Relaxed structures: amorphous Zn44Sn34Mg22 oxide

A learned potential made each cell by melting and quenching, and DFT then relaxed it at 0 K.

A cell of the glass, with its volume free (Mg9O58Sn15Zn19), relaxed in r2SCAN+rVV10:
101
Lattice="10.7481 0 0 0 10.7481 0 0 0 10.7481" pbc="T T T"
O 0.242 1.99 0.117
Zn 6.563 4.074 0.124
Sn 0.992 3.85 0.164
O 8.529 0.074 0.313
O 2.751 0.867 0.421
Zn 7.136 9.067 0.475
Sn 9.135 5.908 0.681
Sn 4.481 1.77 0.764
Mg 1.57 7.09 0.808
Mg 9.229 2.052 0.896
O 4.754 3.784 0.869
O 8.576 7.877 0.985
Mg 2.038 9.758 1.017
O 6.374 1.39 1.083
O 9.986 4.001 1.31
O 0.367 8.605 1.334
O 7.442 5.169 1.434
O 2.144 3.562 1.751
O 2.684 6.298 2.11
O 6.233 9.584 2.089
O 10.295 6.281 2.321
Sn 3.769 4.725 2.351
Mg 7.461 0.352 2.456
Zn 2.033 1.717 2.485
O 3.085 9.248 2.557
O 4.038 1.465 2.782
O 8.8 1.852 2.784
Sn 9.782 8.222 2.835
O 0.962 0.206 2.87
Mg 3.747 7.551 3.23
Sn 10.437 4.491 3.27
O 5.122 5.993 3.255
Zn 6.697 8.256 3.337
O 8.974 10.008 3.308
Mg 4.597 10.285 3.254
Zn 7.035 5.323 3.356
O 0.502 2.708 3.838
O 8.155 7.258 3.91
Sn 10.155 0.837 3.975
Mg 1.809 9.514 4.043
O 3.546 3.924 4.184
O 6.54 0.931 4.322
Mg 7.78 2.703 4.264
O 8.748 4.469 4.293
O 5.147 8.675 4.274
Zn 4.944 2.324 4.43
O 0.277 8.302 4.392
O 6.246 3.844 4.6
O 0.854 5.313 4.674
Zn 1.857 3.708 4.982
O 2.795 7.623 5.061
Mg 4.807 5.109 5.181
O 3.281 10.292 5.167
O 8.921 1.596 5.54
O 0.588 0.228 5.657
Sn 1.046 7.022 5.835
Zn 8.337 7.713 5.819
Sn 7.227 0.359 6.139
Zn 8.915 5.138 6.102
Sn 4.329 8.616 6.073
O 5.103 6.762 6.234
O 8.609 9.615 6.224
Sn 2.546 0.983 6.286
O 4.37 1.87 6.262
O 1.571 2.734 6.593
O 9.931 6.78 6.566
Zn 10.306 2.306 6.83
O 5.749 9.961 6.803
O 7.54 6.293 7.065
O 4.344 4.466 7.198
O 1.083 8.663 7.196
Sn 10.278 9.864 7.347
O 9.704 4.008 7.481
O 1.572 5.882 7.484
Zn 2.48 4.222 7.734
O 7.198 1.453 7.84
Zn 5.232 2.744 7.831
Sn 5.72 5.846 7.878
O 3.872 8.684 8.035
O 2.773 0.445 8.172
O 10.543 0.927 8.188
Zn 10.588 5.765 8.36
Zn 4.711 10.559 8.409
Zn 8.282 3.818 8.691
Zn 8.034 7.445 8.717
Zn 2.078 8.681 8.849
O 9.281 8.878 8.844
O 6.363 4.196 8.851
O 2.046 3.171 9.339
O 6.127 7.066 9.408
Sn 1.429 1.127 9.509
O 5.062 1.611 9.492
O 8.878 5.767 9.471
O 6.085 9.862 9.802
Sn 7.069 0.953 9.875
Zn 4.66 8.204 9.866
O 0.978 9.987 9.947
O 8.021 2.742 10.264
O 0.596 5.745 10.432
O 2.897 8.179 10.558
Zn 9.947 9.461 10.639

A cell of the glass, with its volume free (Mg10O57Sn14Zn19), relaxed in r2SCAN+rVV10:
100
Lattice="10.5711 0 0 0 10.5711 0 0 0 10.5711" pbc="T T T"
Zn 4.973 4.73 0.108
Mg 8.075 9.455 0.082
O 9.624 5.217 0.171
Mg 4.951 10.238 0.284
O 1.311 3.035 0.352
O 3.474 1.225 0.534
Zn 3.119 7.379 0.461
O 1.186 7.665 0.709
O 8.96 2.582 0.785
Zn 6.313 7.117 0.79
O 6.131 1.169 1.006
O 6.619 4.109 0.989
Zn 10.059 6.847 1.065
O 3.587 9.1 1.144
O 8.141 7.608 1.188
O 0.718 0.123 1.287
O 3.918 3.727 1.584
Zn 8.486 4.407 1.567
O 8.611 10.269 1.824
Zn 9.898 1.242 1.987
Sn 1.914 3.815 2.066
O 4.877 6.883 2.054
Mg 4.596 1.865 2.171
Mg 1.149 9.046 2.252
O 6.257 9.371 2.54
Mg 7.125 0.704 2.725
Zn 4.718 5.114 2.744
O 0.214 4.741 2.96
O 10.042 7.671 2.972
Sn 8.174 8.637 2.962
Sn 4.355 8.79 2.958
O 1.548 2.302 3.269
O 7.936 5.066 3.274
O 3.845 0.239 3.417
O 2.814 4.954 3.547
O 6.092 2.081 3.631
O 2.462 8.259 3.659
O 9.281 1.984 3.767
O 0.625 10.176 4.045
Sn 9.504 5.968 4.107
Zn 7.033 3.652 4.197
Zn 1.961 6.506 4.183
Sn 2.308 0.903 4.532
Mg 0.211 3.255 4.495
O 7.963 10.115 4.461
O 5.321 4.859 4.563
O 8.026 7.368 4.725
O 5.246 8.22 4.752
Zn 6.242 6.506 5.023
Sn 9.646 0.528 5.105
O 3.575 2.391 5.282
Mg 5.438 1.902 5.443
O 0.346 6.858 5.357
Mg 0.979 8.779 5.403
Sn 3.486 4.41 5.512
Zn 6.41 9.587 5.516
O 9.516 4.498 5.56
O 0.748 1.603 5.758
O 3.062 6.382 5.923
Zn 3.733 8.136 5.897
O 1.533 4.19 6.013
O 2.586 9.848 6.03
O 6.756 3.252 6.281
O 5.276 0.284 6.459
O 10.037 9.525 6.539
Zn 8.729 7.992 6.636
O 8.748 1.272 6.805
Mg 8.723 3.256 6.999
Sn 0.27 5.532 7.004
O 6.205 6.297 6.975
O 7.165 8.989 7.338
Zn 1.279 2.618 7.378
O 4.123 4.432 7.447
O 9.135 6.433 7.628
Sn 6.118 4.436 7.805
O 4.165 8.318 7.832
Sn 3.433 10.326 7.804
Zn 6.503 0.309 7.987
O 10.47 3.846 8.056
Zn 3.193 6.162 8.087
O 1.353 6.722 8.206
Sn 9.52 0.102 8.276
O 2.651 1.64 8.272
Sn 5.996 7.734 8.438
O 7.891 3.754 8.758
O 4.877 0.316 9.033
O 1.973 9.79 9.135
O 0.086 1.451 9.153
Zn 8.509 5.698 9.28
O 7.808 0.686 9.363
O 5.507 3.225 9.352
Zn 0.802 8.188 9.385
O 9.569 9.045 9.388
Zn 4.039 2.144 9.492
O 6.597 6.117 9.522
O 3.921 6.124 9.891
Mg 10.221 3.407 9.968
O 6.219 8.766 10.149
Sn 1.655 0.905 10.35
Sn 7.161 2.465 10.419

A cell of the glass, with its volume free (Mg9O58Sn15Zn19), relaxed in r2SCAN+rVV10:
101
Lattice="10.7607 0 0 0 10.7607 0 0 0 10.7607" pbc="T T T"
O 7.417 1.664 0.001
Sn 1.319 2.678 0.019
Sn 5.386 5.906 0.049
O 5.709 3.948 0.054
O 9.006 4.531 0.286
Sn 2.23 6.194 0.332
Zn 4.058 3.259 0.515
Zn 8.329 6.246 0.548
O 2.617 8.295 0.603
Sn 4.487 9.322 0.678
O 10.359 2.304 0.942
O 9.097 10.571 1.226
O 6.616 6.686 1.435
O 6.246 9.742 1.449
O 3.901 5.919 1.456
Zn 7.252 0.709 1.619
O 2.662 2.577 1.621
O 1.418 10.719 1.735
O 1.128 5.275 1.847
Zn 9.968 4.356 1.923
Zn 9.077 8.702 1.935
Mg 10.492 0.784 2.219
O 9.103 6.193 2.456
O 0.105 8.418 2.634
Zn 2.083 8.885 2.641
O 3.937 9.861 2.644
Zn 2.788 0.854 2.747
Zn 0.337 6.572 3.092
Mg 1.816 3.774 3.17
Sn 7.307 6.596 3.349
Mg 4.081 6.106 3.407
O 7.745 8.611 3.387
O 6.912 0.529 3.534
O 10.54 3.512 3.546
Sn 5.857 9.499 3.503
O 5.973 5.016 3.576
O 2.359 7.253 3.858
O 10.25 0.394 4.101
O 5.483 7.507 4.097
O 2.179 2.056 4.205
Zn 0.224 9.192 4.425
O 2.992 4.775 4.54
O 1.955 10.016 4.817
Zn 8.551 10.415 4.788
O 0.146 5.849 4.976
O 8.158 5.946 5.122
Zn 6.049 1.151 5.276
Sn 9.789 4.101 5.29
Sn 6.355 4.2 5.306
Sn 0.973 0.996 5.423
O 9.447 8.749 5.425
O 5.196 10.055 5.373
O 5.057 2.737 5.467
O 8.017 3.153 5.476
Zn 3.152 3.133 5.731
Sn 2.106 6.294 5.704
Zn 3.423 9.353 5.876
Zn 5.548 7.118 6.057
O 7.621 0.454 6.24
O 10.487 2.507 6.321
Sn 9.607 7.025 6.293
O 3.619 7.401 6.456
O 6.016 5.361 6.858
O 0.795 7.477 6.898
O 0.207 0.046 6.987
O 2.393 1.73 6.953
Mg 8.572 1.887 7.08
O 2.105 4.787 7.135
O 9.585 5.11 7.171
Mg 6.388 10.177 7.284
O 5.949 8.267 7.554
Zn 1.035 9.267 7.657
O 3.014 9.635 7.939
Zn 7.661 5.035 7.986
O 5.412 0.849 8.065
Mg 0.492 1.705 8.063
O 8.867 7.534 8.094
Zn 0.511 5 8.327
Mg 4.07 7.885 8.378
Sn 3.496 0.852 8.51
O 7.699 3.16 8.455
Zn 3.367 4.415 8.571
O 9.462 1.22 8.914
O 7.492 9.957 9.014
Sn 7.177 8.017 9.143
O 4.036 2.707 9.206
O 0.082 3.337 9.23
Mg 6.045 2.354 9.349
O 3.808 6.154 9.436
O 7.031 6.061 9.54
Zn 10.246 7.62 9.518
O 1.627 1.111 9.585
O 0.155 9.465 9.608
O 0.797 6.358 9.723
Sn 9.131 10.36 10.002
Sn 8.935 2.837 10.087
O 5.307 8.058 10.122
O 3.707 0.023 10.448
O 2.4 4.276 10.386
O 8.694 8.148 10.711
Mg 1.731 10.128 10.666

A cell of the glass, with its volume free (Mg10O59Sn15Zn19), relaxed in r2SCAN+rVV10:
103
Lattice="10.8223 0 0 0 10.8223 0 0 0 10.8223" pbc="T T T"
O 6.139 5.329 0.03
Zn 6.078 8.21 0.415
O 5.568 10.139 0.502
O 9.097 2.619 0.56
O 3.252 3.865 0.742
O 4.35 7.316 0.717
Zn 8.827 7.444 0.72
Zn 6.881 0.702 0.827
O 1.681 6.443 0.811
Zn 9.633 4.361 0.991
O 10.46 10.689 1.048
O 6.055 2.506 1.152
O 2.421 9.251 1.259
Mg 4.197 2.522 1.848
Zn 1.755 4.679 1.842
Sn 1.572 0.275 1.854
Mg 9.759 1.496 1.902
Zn 6.417 5.809 1.895
Zn 4.279 10.019 1.925
O 7.228 7.596 1.964
O 0.96 2.171 2.199
O 10.031 7.601 2.245
Zn 1.132 7.812 2.182
O 7.756 1.077 2.545
O 7.964 4.694 2.458
O 3.449 0.83 2.585
Mg 9.903 9.526 2.559
O 10.721 4.612 2.68
Zn 3.962 7.202 2.741
Sn 7.04 2.977 2.896
O 4.878 5.567 3.093
O 4.888 8.824 3.248
Mg 9.335 5.973 3.267
O 0.837 9.904 3.305
Mg 6.842 8.731 3.515
O 5.114 2.833 3.565
O 2.424 4.156 3.709
O 2.243 7.354 3.736
O 9.817 1.688 3.834
O 8.55 9.677 3.927
Sn 0.5 3.014 4.017
Mg 4.253 1.077 4.606
Sn 4.324 4.383 4.636
Sn 8.172 0.779 4.672
Mg 1.742 9.034 4.721
O 7.624 2.804 4.825
Zn 1.678 5.912 4.804
O 6.142 0.252 4.896
O 8.849 6.591 5.034
Zn 4.7 8.823 5.217
O 6.451 8.117 5.309
Zn 9.268 8.587 5.34
O 3.234 10.172 5.36
O 0.422 4.597 5.467
O 1.025 1.99 5.662
O 3.837 2.749 5.829
O 5.779 5.146 5.886
O 0.324 8.305 5.867
O 3.069 5.293 6.137
Mg 1.936 3.525 6.437
Sn 7.221 6.688 6.367
O 8.906 0.289 6.459
Zn 7.123 3.664 6.536
Zn 9.912 5.494 6.464
Zn 6.204 0.349 6.805
O 3.617 7.956 6.753
Mg 10.765 0.904 6.893
O 8.2 5.155 7.265
O 8.644 8.15 7.263
O 6.333 2.184 7.43
Sn 3.061 9.822 7.39
O 4.194 0.582 7.575
Sn 4.244 6.149 7.58
O 1.125 10.18 7.72
Sn 4.395 2.582 7.803
Sn 10.8 8.365 7.84
O 0.134 6.306 7.939
O 6.091 6.807 8.071
O 2.381 2.917 8.2
O 6.128 9.875 8.19
O 4.72 4.424 8.576
O 10.465 1.602 8.745
Sn 7.91 9.444 8.767
O 9.822 9.607 9.076
O 7.6 3.681 9.273
Zn 7.428 5.72 9.316
O 3.004 6.34 9.263
O 3.524 9.433 9.309
Sn 8.768 2.167 9.491
Zn 4.921 0.033 9.567
O 0.913 8.044 9.703
Mg 0.243 0.03 9.889
O 7.784 0.471 9.914
O 4.414 2.024 9.851
Sn 0.61 5.969 9.876
Sn 2.296 2.737 10.143
O 7.632 7.962 10.089
Zn 5.955 3.408 10.244
O 0.77 4.049 10.404
Sn 2.789 8.038 10.487
Zn 4.214 5.413 10.624
O 9.513 5.869 10.576
O 1.861 0.899 10.696

A cell of the glass, with its volume free (Mg9O56Sn14Zn19), relaxed in r2SCAN+rVV10:
98
Lattice="10.6344 0 0 0 10.6344 0 0 0 10.6344" pbc="T T T"
O 1.051 2.278 0.05
Mg 0.646 4.239 0.049
O 2.67 4.597 0.24
Zn 9.054 6.258 0.317
Mg 2.457 6.565 0.444
O 7.007 2.22 0.491
Zn 10.515 8.935 0.652
O 0.351 5.999 0.837
Sn 5.995 6.323 0.753
Sn 8.416 0.613 0.861
O 1.696 8.308 0.916
O 4.86 10.462 1.031
Zn 8.239 3.689 1.251
Sn 2.904 9.839 1.258
O 3.783 2.48 1.365
O 7.683 5.495 1.729
Mg 0.571 1.637 1.845
Sn 5.519 1.729 1.817
O 10.121 10.459 1.764
O 5.055 5.111 2.021
O 6.533 7.901 2.042
O 9.22 2.192 2.05
Sn 3.217 4.224 2.24
O 9.567 7.867 2.277
O 7.169 0.272 2.488
O 1.197 3.475 2.54
O 2.004 0.392 2.6
O 2.518 6.162 2.59
O 3.902 8.685 2.649
Sn 0.528 6.686 2.681
Sn 5.732 9.495 2.909
Zn 8.028 7.077 3.036
O 6.432 2.948 3.138
Zn 10.284 9.486 3.446
O 4.75 0.692 3.497
Zn 8.067 1.873 3.66
Mg 6.204 4.953 3.696
O 1.183 8.226 3.767
O 10.296 5.495 4.009
O 3.693 3.536 4.097
Sn 3.088 7.589 4.16
Sn 0.364 3.619 4.325
Sn 2.844 0.634 4.415
O 4.809 6.518 4.504
O 7.63 6.29 4.705
Mg 5.291 2.308 4.755
O 9.109 3.121 4.849
O 1.202 1.729 4.903
O 6.17 9.18 4.936
O 9.485 9.677 5.089
O 3.168 9.396 5.216
O 7.112 1.403 5.408
O 2.38 6.176 5.362
Zn 4.033 4.884 5.502
O 5.992 4.012 5.607
Zn 6.21 7.227 5.635
Mg 9.312 5.998 5.69
Zn 7.762 10.199 5.694
O 4.059 1.236 5.924
O 0.754 4.151 6.199
Zn 4.817 9.859 6.211
Sn 7.664 3.189 6.297
Zn 1.146 2.307 6.757
Zn 10.258 9.141 6.762
O 10.563 7.068 6.862
Sn 1.631 5.753 7.112
O 8.486 4.881 7.201
O 3.488 4.833 7.454
O 5.866 6.937 7.51
O 8.309 9.634 7.528
Mg 3.894 1.28 7.823
O 0.965 10.014 7.843
O 10.161 2.005 7.854
O 7.453 2.407 8.104
O 4.413 9.965 8.083
Zn 8.516 0.782 8.275
O 2.236 2.073 8.293
Zn 7.265 5.795 8.401
O 2.557 7.198 8.415
Zn 9.672 3.789 8.483
Zn 2.611 9.171 8.461
Sn 4.386 6.191 8.631
O 0.627 5.101 8.759
Zn 10.526 6.882 8.815
Sn 0.794 0.925 9.197
Zn 7.928 8.724 9.236
O 4.743 1.866 9.424
Mg 6.252 3.008 9.479
O 5.777 4.914 9.541
Zn 5.378 10.615 9.706
O 9.616 0.41 9.9
O 9.674 8.064 9.873
O 7.374 6.96 9.983
Mg 3.045 2.709 10.148
O 2.398 10.496 10.074
O 7.195 10.228 10.202
O 9.194 4.298 10.285
O 4.345 7.091 10.458

A cell of the glass, with its volume free (Mg10O59Sn15Zn19), relaxed in r2SCAN+rVV10:
103
Lattice="10.7863 0 0 0 10.7863 0 0 0 10.7863" pbc="T T T"
Mg 0.966 4.075 0.201
Sn 10.163 9.061 0.194
O 5.912 9.302 0.533
O 8.222 6.326 0.596
Sn 9.68 1.208 0.78
O 0.394 7.507 0.961
O 3.467 10.471 1.041
Zn 2.082 1.015 1.134
Mg 6.69 2.866 1.056
O 3.213 7.776 1.178
O 8.468 9.146 1.215
O 0.4 10.592 1.236
Zn 5.268 0.44 1.428
Zn 7.053 7.848 1.537
O 5.692 6.354 1.629
O 7.919 1.344 1.676
Zn 9.163 5.121 1.728
O 3.195 4.724 1.813
O 0.245 4.649 2.036
O 5.216 2.354 2.326
O 7.68 4.089 2.342
Zn 3.106 9.331 2.533
O 10.26 1.803 2.652
Sn 3.952 6.485 2.662
Zn 0.6 6.625 2.712
Zn 7.907 10.427 2.713
O 2.271 2.045 2.788
O 6.006 10.473 3.121
Sn 3.8 3.426 3.287
Zn 8.481 2.653 3.408
Zn 6.689 5.515 3.365
Mg 0.255 0.023 3.483
O 7.172 7.577 3.525
Sn 0.688 3.118 3.559
O 9.442 9.803 3.72
O 2.18 6.81 3.844
O 4.259 8.227 3.767
Zn 5.923 1.376 4.035
O 4.786 5.093 3.984
O 2.051 10.037 3.956
O 9.943 6.778 4.056
Zn 5.864 8.939 4.426
O 9.88 3.739 4.521
O 2.185 3.98 4.544
Sn 8.637 8.29 4.672
O 7.579 1.768 4.79
O 4.233 2.051 4.846
Zn 2.603 0.917 4.854
O 0.599 1.381 4.99
Mg 2.749 8.551 5.05
O 7.612 5.28 5.128
Sn 9.623 5.38 5.539
Mg 2.137 5.667 5.452
O 7.268 9.426 5.637
Mg 7.739 2.577 6.467
O 8.924 7.233 6.49
Zn 4.606 2.656 6.555
O 0.468 5.874 6.621
O 1.612 8.381 6.628
O 9.987 9.862 6.723
O 2.453 0.693 6.829
O 4.08 8.975 6.788
Sn 0.305 0.856 6.931
O 5.797 6.959 6.878
Sn 7.033 5.443 7.021
Mg 8.068 10.588 7.044
O 8.827 4.242 7.132
O 6.15 3.706 7.229
O 3.076 5.623 7.154
Sn 10.622 8.004 7.281
O 6.299 1.226 7.382
O 9.238 1.572 7.418
Zn 5.297 10.337 7.658
Sn 4.009 7.189 7.819
O 0.912 2.786 7.949
Mg 2.475 9.684 7.865
Mg 1.468 4.878 8.176
O 4.038 2.684 8.378
Zn 6.853 7.892 8.444
O 7.018 9.7 8.48
Sn 9.701 3.164 8.737
O 1.025 0.096 8.787
Sn 2.496 1.518 8.865
O 7.498 6.123 8.85
Sn 6.031 2.523 9.039
O 3.872 10.57 9.089
O 10.177 7.934 9.224
O 2.661 8.139 9.213
O 10.556 4.899 9.365
O 5.129 7.345 9.531
O 7.924 2.985 9.63
Zn 9.257 6.217 9.773
O 2.294 5.187 9.979
O 9.235 10.702 10.083
Zn 7.258 10.397 10.313
O 5.595 4.006 10.443
Sn 4.135 8.987 10.489
O 6.053 1.228 10.558
O 10.492 2.624 10.555
Mg 6.356 5.838 10.585
O 2.436 2.452 10.658
Zn 1.906 6.926 10.654
Zn 3.721 4.117 10.763
